Relaxed structures from a DFT study of Al on Ga's site at the intrinsic stacking fault on (111) in GaN (F-43m)

They can include metastable forms and reference structures, such as a clean host or a free molecule. Learned potentials proposed many of the starting structures, and made any amorphous part.

A guest at one site (AlGa95N96), relaxed in r2SCAN:
192
Lattice="9.543 -5.5097 0 0 11.0193 0 0 0 20.7713" pbc="T T T"
Ga 4.772 -2.754 0.001
Ga 7.957 -2.763 0
Al 0 0.001 0.001
Ga 3.17 0.002 0
Ga 6.362 0.001 0.001
Ga 1.586 2.746 0
Ga 4.771 2.756 0.001
Ga 7.958 2.765 0
Ga 0 5.512 0.001
Ga 3.181 5.511 0.001
Ga 6.373 5.511 0
Ga 1.584 8.275 0
N 0 0.001 1.898
N 6.362 0.001 1.95
N 3.181 5.511 1.95
N 4.771 -2.753 1.95
N 7.952 -2.755 1.95
N 3.18 0.002 1.95
N 1.591 2.755 1.95
N 4.772 2.756 1.95
N 7.954 2.756 1.95
N 0 5.51 1.95
N 6.363 5.512 1.95
N 1.589 8.266 1.95
Ga 6.361 -3.671 2.598
Ga 1.584 -0.913 2.588
Ga 4.77 -0.916 2.597
Ga 7.952 -0.919 2.597
Ga 0 1.83 2.588
Ga 3.182 1.838 2.598
Ga 6.363 1.838 2.597
Ga 1.591 4.591 2.597
Ga 4.773 4.593 2.597
Ga 7.959 4.596 2.588
Ga 0 7.346 2.598
Ga 3.18 7.348 2.597
N 6.361 -3.672 4.547
N 1.588 -0.915 4.54
N 4.771 -0.916 4.547
N 7.952 -0.918 4.547
N 0 1.834 4.54
N 3.182 1.838 4.547
N 6.363 1.838 4.547
N 1.591 4.592 4.547
N 4.772 4.593 4.547
N 7.955 4.594 4.54
N 0 7.347 4.547
N 3.18 7.348 4.547
Ga 7.953 -4.59 5.192
Ga 3.179 -1.834 5.191
Ga 6.361 -1.835 5.194
Ga 1.59 0.919 5.192
Ga 4.772 0.92 5.194
Ga 7.953 0.919 5.194
Ga 0 3.672 5.191
Ga 3.182 3.675 5.194
Ga 6.364 3.676 5.191
Ga 1.59 6.428 5.194
Ga 4.771 6.43 5.194
Ga 0 9.184 5.192
N 7.953 -4.59 7.142
N 3.18 -1.835 7.141
N 6.362 -1.835 7.144
N 1.59 0.919 7.142
N 4.772 0.92 7.144
N 7.952 0.919 7.144
N 0 3.673 7.141
N 3.181 3.674 7.144
N 6.363 3.675 7.141
N 1.59 6.429 7.144
N 4.771 6.429 7.144
N 0 9.184 7.142
Ga 4.77 -2.753 7.792
Ga 7.952 -2.754 7.792
Ga 0 0.001 7.792
Ga 3.181 0.001 7.792
Ga 6.362 0.001 7.793
Ga 1.591 2.756 7.792
Ga 4.772 2.757 7.792
Ga 7.953 2.756 7.792
Ga 0 5.51 7.792
Ga 3.181 5.511 7.793
Ga 6.362 5.511 7.792
Ga 1.59 8.266 7.792
N 4.771 -2.753 9.74
N 7.953 -2.754 9.74
N 0 0.001 9.74
N 3.181 0.001 9.74
N 6.362 0.001 9.741
N 1.59 2.756 9.74
N 4.772 2.756 9.74
N 7.952 2.756 9.74
N 0 5.51 9.74
N 3.181 5.511 9.741
N 6.362 5.511 9.74
N 1.59 8.266 9.74
Ga 7.952 -4.59 10.388
Ga 3.181 -1.835 10.388
Ga 6.362 -1.836 10.387
Ga 1.59 0.919 10.388
Ga 4.771 0.92 10.387
Ga 7.953 0.92 10.387
Ga 0 3.674 10.388
Ga 3.181 3.674 10.387
Ga 6.362 3.674 10.388
Ga 1.59 6.429 10.387
Ga 4.772 6.429 10.387
Ga 0 9.184 10.388
N 7.952 -4.59 12.336
N 3.181 -1.836 12.337
N 6.362 -1.836 12.336
N 1.59 0.919 12.336
N 4.771 0.919 12.336
N 7.952 0.92 12.336
N 0 3.675 12.337
N 3.181 3.674 12.336
N 6.361 3.674 12.337
N 1.59 6.429 12.336
N 4.772 6.429 12.336
N 0 9.184 12.336
Ga 4.772 -2.754 12.982
Ga 7.952 -2.754 12.982
Ga 0 0.001 12.982
Ga 3.181 0.001 12.982
Ga 6.362 0.001 12.981
Ga 1.59 2.756 12.982
Ga 4.771 2.756 12.982
Ga 7.952 2.756 12.982
Ga 0 5.512 12.982
Ga 3.181 5.511 12.981
Ga 6.362 5.511 12.982
Ga 1.59 8.266 12.982
N 4.773 -2.755 14.933
N 7.953 -2.753 14.932
N 0 0.001 14.932
N 3.181 0.001 14.932
N 6.362 0.001 14.931
N 1.59 2.756 14.932
N 4.769 2.755 14.933
N 7.952 2.756 14.932
N 0 5.513 14.933
N 3.181 5.511 14.93
N 6.362 5.51 14.932
N 1.591 8.266 14.932
Ga 6.364 -3.673 15.582
Ga 1.59 -0.917 15.581
Ga 4.772 -0.918 15.579
Ga 7.952 -0.916 15.579
Ga 0 1.838 15.581
Ga 3.179 1.836 15.582
Ga 6.361 1.837 15.579
Ga 1.59 4.593 15.579
Ga 4.771 4.592 15.579
Ga 7.952 4.593 15.581
Ga 0 7.35 15.582
Ga 3.182 7.347 15.579
N 6.367 -3.675 17.534
N 1.591 -0.918 17.53
N 4.773 -0.918 17.529
N 7.953 -0.915 17.529
N 0 1.838 17.53
N 3.176 1.835 17.534
N 6.36 1.837 17.529
N 1.59 4.595 17.529
N 4.77 4.591 17.529
N 7.952 4.592 17.53
N 3.183 7.347 17.529
N 0 7.353 17.534
Ga 7.958 -4.593 18.186
Ga 3.182 -1.836 18.176
Ga 6.364 -1.836 18.177
Ga 1.585 0.916 18.186
Ga 4.77 0.918 18.177
Ga 7.952 0.922 18.177
Ga 0 3.676 18.176
Ga 3.179 3.673 18.177
Ga 6.361 3.674 18.176
Ga 1.591 6.431 18.177
Ga 4.773 6.428 18.177
Ga 0 9.19 18.186
N 7.994 -4.614 20.143
N 3.182 -1.836 20.125
N 6.367 -1.839 20.126
N 1.549 0.895 20.143
N 4.765 0.917 20.126
N 7.953 0.926 20.126
N 0 3.675 20.125
N 3.176 3.67 20.126
N 6.361 3.674 20.125
N 1.589 6.435 20.126
N 4.777 6.427 20.126
N 0 9.232 20.143
